Relaxed structures: F-43m CdSe(110) on I-42m Cu2ZnGeS4(110)

3 cells of CdSe(110) on 2 of Cu2ZnGeS4(110), with [1-1-2] along [1-10]; the film is strained by +0.0% and −0.6% in the plane and +0.3% along its normal. The learned potential PET-MAD placed the film on the substrate, for up to three pairs of terminations. DFT then relaxed up to 6 Å on each side of the interface, with the rest of the substrate held and the rest of the film rigid, and the same atoms of each slab alone.

The interface (33 Cd, 24 Cu, 12 Ge, 48 S, 33 Se and 12 Zn atoms), relaxed in r2SCAN+rVV10:
162
Lattice="4.2816 6.0871 0 -8.6539 6.0871 0 0 0 60.48" pbc="T T F"
S -7.702 5.562 7.251
S -1.234 5.562 7.251
Cu -0.775 3.652 7.983
Cu -2.962 9.739 7.983
S -4.364 5.486 9.088
S 2.104 5.486 9.088
Ge -2.177 6.004 9.142
Ge -4.363 12.091 9.142
S -0.021 2.22 9.341
S -2.207 8.307 9.341
Zn -4.537 3.352 9.745
Zn 1.931 3.352 9.745
S -7.574 5.361 11.065
S -1.106 5.361 11.065
Cu -5.37 5.988 11.055
Cu 1.097 5.988 11.055
Cu -1.104 3.1 11.167
S -5.399 8.328 11.232
S 1.069 8.328 11.232
Cu -3.29 9.187 11.167
Zn 0 0 13.007
S 0.002 2.342 13.007
Ge -4.327 3.043 13.007
Ge 2.141 3.044 13.007
S -4.389 5.294 13.007
S 2.079 5.294 13.007
Zn -2.186 6.087 13.007
S -2.184 8.429 13.007
S -3.226 2.269 14.812
S -5.413 8.357 14.812
Cu -1.093 3.043 14.868
S -7.553 5.313 14.924
S -1.086 5.313 14.924
Cu -5.42 6.087 14.868
Cu 1.048 6.087 14.868
Cu -3.279 9.131 14.868
Ge 0 0 16.728
S -0.062 2.25 16.728
Zn -4.327 3.044 16.728
Zn 2.141 3.044 16.728
S -4.325 5.385 16.728
S 2.143 5.385 16.728
Ge -2.186 6.087 16.728
S -2.248 8.337 16.728
S -7.553 5.313 18.533
S -1.086 5.313 18.533
S -3.226 2.269 18.645
Cu -1.093 3.043 18.589
Cu -5.42 6.087 18.589
Cu 1.048 6.087 18.589
S -5.413 8.357 18.645
Cu -3.279 9.131 18.589
Zn 0 0 20.449
S 0.002 2.342 20.449
Ge -4.327 3.044 20.449
Ge 2.141 3.044 20.449
S -4.389 5.294 20.449
S 2.079 5.294 20.449
Zn -2.186 6.087 20.449
S -2.184 8.429 20.449
S -3.226 2.269 22.254
Cu -1.093 3.043 22.31
Cu -5.42 6.087 22.31
Cu 1.048 6.087 22.31
S -5.413 8.357 22.254
Cu -3.279 9.131 22.31
S -7.553 5.313 22.366
S -1.086 5.313 22.366
Ge -2.197 6.094 24.147
Zn -0.072 9.139 24.144
S -0.063 2.256 24.199
S -4.338 5.39 24.163
S 2.146 5.387 24.168
Ge -8.646 6.085 24.173
S -2.278 8.351 24.216
Zn -6.506 9.129 24.173
S -3.231 2.298 26.017
S -1.083 5.315 25.952
Cu -5.449 6.091 26.026
Cu 1.052 6.117 26.023
S -3.296 11.394 26.019
Cu -1.056 3 26.122
S -5.375 8.363 26.054
Cu -3.196 9.066 26.209
Zn -2.363 6.413 27.496
Zn -0.262 0.255 27.616
Ge -4.227 3.043 27.901
S -4.351 5.326 27.875
S 2.014 5.272 27.896
Ge -6.502 9.077 27.869
S -0.011 2.451 28.06
S -2.121 8.558 28.154
S -2.965 2.228 29.48
Cu 0.862 6.136 29.584
Cu -5.021 6.357 29.699
S -5.434 8.479 29.681
Se 3.966 5.666 31.122
Se -0.348 5.13 31.287
Cd -2.578 3.716 31.502
Cd 2.016 3.882 31.482
Se -4.728 5.19 31.668
Cd -2.807 10.165 31.785
Cd -0.331 6.711 33.397
Cd -0.275 0.746 33.471
Se -2.516 8.264 33.526
Se -2.49 2.178 33.615
Se -6.807 8.42 33.606
Cd -4.724 6.843 33.7
Cd -2.473 3.757 35.73
Se -0.355 5.325 35.68
Cd -2.53 9.802 35.703
Se -4.638 11.406 35.672
Cd 1.826 3.836 35.775
Se -4.655 5.239 35.779
Cd -0.315 0.71 37.883
Se -2.471 2.24 37.883
Cd -4.657 6.797 37.883
Cd -0.345 6.797 37.883
Se -6.813 8.328 37.883
Se -2.501 8.328 37.883
Cd -2.486 3.753 40.051
Cd 1.826 3.753 40.051
Se -4.642 5.284 40.051
Se -0.33 5.284 40.051
Cd -2.516 9.84 40.051
Se -4.672 11.371 40.051
Cd -0.315 0.71 42.219
Se -2.471 2.24 42.219
Cd -4.657 6.797 42.219
Cd -0.345 6.797 42.219
Se -6.813 8.328 42.219
Se -2.501 8.328 42.219
Cd -2.486 3.753 44.386
Cd 1.826 3.753 44.386
Se -4.642 5.284 44.386
Se -0.33 5.284 44.386
Cd -2.516 9.84 44.386
Se -4.672 11.371 44.386
Cd -0.315 0.71 46.554
Se -2.471 2.24 46.554
Cd -4.657 6.797 46.554
Cd -0.345 6.797 46.554
Se -6.813 8.328 46.554
Se -2.501 8.328 46.554
Cd -2.486 3.796 48.668
Cd 1.826 3.796 48.668
Cd -2.516 9.883 48.668
Se -4.641 5.33 48.754
Se -0.33 5.33 48.754
Se -4.672 11.417 48.754
Se -2.468 2.254 50.828
Se -6.81 8.341 50.828
Se -2.498 8.341 50.828
Cd -0.311 0.725 51
Cd -4.653 6.812 51
Cd -0.341 6.812 51
Cd -2.492 4.237 52.501
Cd 1.82 4.237 52.501
Cd -2.522 10.324 52.501
Se -4.647 5.456 53.234
Se -0.335 5.456 53.234
Se -4.678 11.543 53.234

The strained slab of F-43m CdSe(110) alone (33 Cd and 33 Se atoms), relaxed in r2SCAN+rVV10:
66
Lattice="4.2816 6.0871 0 -8.6539 6.0871 0 0 0 35.84" pbc="T T F"
Se -4.638 5.445 6.908
Se -0.327 5.447 6.905
Se -4.669 11.532 6.905
Cd -2.484 4.233 7.641
Cd 1.827 4.232 7.641
Cd -2.514 10.32 7.641
Cd -0.306 0.728 9.136
Cd -4.647 6.815 9.138
Cd -0.336 6.815 9.137
Se -2.465 2.254 9.315
Se -6.806 8.342 9.315
Se -2.494 8.342 9.315
Se -4.637 5.329 11.378
Se -0.325 5.33 11.378
Se -4.667 11.417 11.378
Cd -2.478 3.798 11.473
Cd 1.834 3.798 11.473
Cd -2.509 9.885 11.473
Cd -0.313 0.707 13.584
Se -2.469 2.238 13.584
Cd -4.655 6.794 13.584
Cd -0.344 6.794 13.584
Se -6.811 8.325 13.584
Se -2.499 8.325 13.584
Cd -2.484 3.75 15.752
Cd 1.827 3.75 15.752
Se -4.64 5.281 15.752
Se -0.328 5.281 15.752
Cd -2.515 9.837 15.752
Se -4.67 11.368 15.752
Cd -0.313 0.707 17.919
Se -2.469 2.238 17.919
Cd -4.655 6.794 17.919
Cd -0.344 6.794 17.919
Se -6.811 8.325 17.919
Se -2.499 8.325 17.919
Cd -2.484 3.75 20.087
Cd 1.827 3.75 20.087
Se -4.64 5.281 20.087
Se -0.328 5.281 20.087
Cd -2.515 9.837 20.087
Se -4.67 11.368 20.087
Cd -0.313 0.707 22.255
Se -2.469 2.238 22.255
Cd -4.655 6.794 22.255
Cd -0.344 6.794 22.255
Se -6.811 8.325 22.255
Se -2.499 8.325 22.255
Cd -2.484 3.793 24.369
Cd 1.827 3.793 24.369
Cd -2.515 9.88 24.369
Se -4.64 5.327 24.455
Se -0.328 5.327 24.455
Se -4.67 11.414 24.455
Se -2.467 2.252 26.529
Se -6.809 8.339 26.529
Se -2.497 8.339 26.529
Cd -0.309 0.722 26.701
Cd -4.652 6.809 26.701
Cd -0.34 6.809 26.701
Cd -2.491 4.234 28.201
Cd 1.821 4.234 28.201
Cd -2.521 10.321 28.201
Se -4.646 5.454 28.935
Se -0.334 5.454 28.935
Se -4.676 11.541 28.935
